Relaxed structures: Pnma IrGe(001) on Pnnm CrB4(101)

3 cells of IrGe(001) on 2 of CrB4(101), with [100] along [10-1]; the film is strained by +2.4% and −1.1% in the plane and −0.6% along its normal. The learned potential PET-MAD placed the film on the substrate, for up to three pairs of terminations. DFT then relaxed up to 6 Å on each side of the interface, with the rest of the substrate held and the rest of the film rigid, and the same atoms of each slab alone.

The interface (80 B, 20 Cr, 24 Ge and 24 Ir atoms), relaxed in r2SCAN+rVV10:
148
Lattice="0 5.4993 0 -10.9032 0 0 0 0 38.4" pbc="T T F"
B -6.393 2.125 7.616
B -0.941 2.125 7.616
B -7.232 4.875 7.619
B -1.78 4.875 7.619
B -10.222 2.382 7.783
B -4.771 2.382 7.783
B -8.852 5.134 7.785
B -3.4 5.134 7.785
Cr -5.451 0.33 8.096
Cr 0 0.33 8.096
Cr -8.172 3.079 8.094
Cr -2.72 3.079 8.094
B -7.45 0.982 8.299
B -1.999 0.982 8.299
B -6.175 3.733 8.298
B -0.724 3.733 8.298
B -9.148 1.247 8.464
B -3.697 1.247 8.464
B -9.928 3.998 8.465
B -4.476 3.998 8.465
B -6.439 0.709 9.866
B -0.987 0.709 9.866
B -7.188 3.457 9.864
B -1.737 3.457 9.864
B -10.196 1 10.035
B -4.745 1 10.035
B -8.881 3.751 10.037
B -3.43 3.751 10.037
Cr -8.175 1.657 10.449
Cr -2.724 1.657 10.449
Cr -5.453 4.406 10.45
Cr -0.001 4.406 10.45
B -6.164 2.298 10.83
B -0.712 2.298 10.83
B -7.466 5.049 10.83
B -2.014 5.049 10.83
B -9.92 2.567 10.98
B -4.468 2.567 10.98
B -9.16 5.315 10.979
B -3.708 5.315 10.979
B -7.195 2.036 12.3
B -1.744 2.036 12.3
B -6.434 4.786 12.3
B -0.982 4.786 12.3
B -8.895 2.287 12.452
B -3.443 2.287 12.452
B -10.186 5.036 12.452
B -4.734 5.036 12.452
Cr -8.177 0.194 12.849
Cr -2.726 0.194 12.849
Cr -5.452 2.944 12.849
Cr 0 2.944 12.849
B -6.169 0.851 13.246
B -0.717 0.851 13.246
B -7.46 3.601 13.246
B -2.009 3.601 13.246
B -9.921 1.102 13.398
B -4.47 1.102 13.398
B -9.16 3.852 13.398
B -3.708 3.852 13.398
B -7.196 0.566 14.739
B -1.742 0.566 14.726
B -6.435 3.318 14.744
B -0.981 3.32 14.73
B -8.895 0.813 14.892
B -3.445 0.82 14.878
B -10.182 3.564 14.889
B -4.737 3.58 14.883
Cr -10.898 1.469 15.266
Cr -5.451 1.473 15.273
Cr -8.178 4.223 15.283
Cr -2.728 4.231 15.264
B -2.016 2.129 15.642
B -7.455 2.135 15.689
B -6.175 4.89 15.689
B -0.714 4.889 15.664
B -9.157 2.388 15.847
B -3.721 2.409 15.808
B -9.918 5.138 15.848
B -4.466 5.158 15.857
B -6.444 1.809 17.202
B -0.984 1.843 17.159
B -7.187 4.588 17.232
B -1.742 4.594 17.188
B -10.183 2.116 17.343
B -4.737 2.121 17.302
B -8.904 4.83 17.369
B -3.425 4.89 17.379
Cr -2.698 2.781 17.616
Cr -5.436 0.024 17.7
Cr -0.031 0.005 17.676
Cr -8.175 2.746 17.686
B -2.069 0.69 17.922
B -6.1 3.432 17.991
B -0.674 3.4 17.959
B -7.5 0.605 18.114
B -9.152 0.883 18.238
B -3.727 1.011 18.231
B -4.446 3.724 18.187
B -9.928 3.71 18.331
Ge -6.742 2.515 19.841
Ge -10.49 1.541 19.886
Ge -3.077 2.28 19.973
Ir -0.995 3.653 20.072
Ir -8.235 0.749 20.258
Ir -8.892 3.505 20.337
Ir -4.896 3.935 20.27
Ir -5.016 1.02 20.681
Ir -1.47 0.881 21.083
Ge -6.904 4.681 21.621
Ge -10.433 4.742 21.731
Ge -3.063 4.669 21.683
Ge -8.661 2.553 22.647
Ge -5.01 2.527 22.683
Ge -1.353 2.596 22.779
Ir -6.888 0.905 23.396
Ir -10.432 0.912 23.478
Ir -3.209 0.896 23.466
Ir -6.817 3.654 23.923
Ir -3.207 3.649 23.963
Ir -10.437 3.66 24.018
Ge -8.647 5.352 24.765
Ge -5.013 5.352 24.765
Ge -1.378 5.352 24.765
Ge -10.464 1.953 25.779
Ge -6.83 1.953 25.779
Ge -3.195 1.953 25.779
Ir -8.648 3.651 26.579
Ir -5.013 3.651 26.579
Ir -1.379 3.651 26.579
Ir -8.648 0.9 27.096
Ir -5.014 0.9 27.096
Ir -1.379 0.9 27.096
Ge -10.464 4.734 27.868
Ge -6.83 4.734 27.868
Ge -3.196 4.734 27.868
Ge -8.648 2.586 28.897
Ge -5.013 2.586 28.897
Ge -1.379 2.586 28.897
Ir -10.464 0.951 29.682
Ir -6.83 0.951 29.682
Ir -3.195 0.951 29.682
Ir -10.467 3.681 30.108
Ir -6.833 3.681 30.108
Ir -3.198 3.681 30.108
Ge -8.645 5.311 30.786
Ge -5.011 5.311 30.786
Ge -1.377 5.311 30.786

The strained slab of Pnma IrGe(001) alone (24 Ge and 24 Ir atoms), relaxed in r2SCAN+rVV10:
48
Lattice="0 5.4993 0 -10.9032 0 0 0 0 25.6" pbc="T T F"
Ge -3.253 1.988 7.269
Ge -6.846 1.821 7.449
Ge -10.556 1.809 7.467
Ir -8.703 3.423 8.045
Ir -5.097 3.467 8.028
Ir -1.401 3.463 8.028
Ir -4.935 0.665 8.441
Ir -1.573 0.664 8.438
Ir -8.693 0.662 8.461
Ge -10.527 4.593 9.228
Ge -6.877 4.586 9.235
Ge -3.251 4.497 9.274
Ge -8.701 2.409 10.286
Ge -5.066 2.395 10.268
Ge -1.436 2.394 10.268
Ir -10.515 0.742 11.039
Ir -6.888 0.743 11.04
Ir -3.249 0.741 11.05
Ir -10.528 3.496 11.544
Ir -6.876 3.498 11.546
Ir -3.25 3.498 11.552
Ge -8.701 5.189 12.354
Ge -5.067 5.189 12.354
Ge -1.433 5.189 12.354
Ge -10.519 1.79 13.368
Ge -6.884 1.79 13.368
Ge -3.25 1.79 13.368
Ir -8.702 3.488 14.168
Ir -5.068 3.488 14.168
Ir -1.433 3.488 14.168
Ir -8.703 0.737 14.686
Ir -5.068 0.737 14.686
Ir -1.434 0.737 14.686
Ge -10.519 4.571 15.457
Ge -6.884 4.571 15.457
Ge -3.25 4.571 15.457
Ge -8.702 2.424 16.486
Ge -5.068 2.424 16.486
Ge -1.433 2.424 16.486
Ir -10.518 0.789 17.272
Ir -6.884 0.789 17.272
Ir -3.25 0.789 17.272
Ir -10.522 3.519 17.698
Ir -6.887 3.519 17.698
Ir -3.253 3.519 17.698
Ge -8.7 5.148 18.375
Ge -5.066 5.148 18.375
Ge -1.431 5.148 18.375
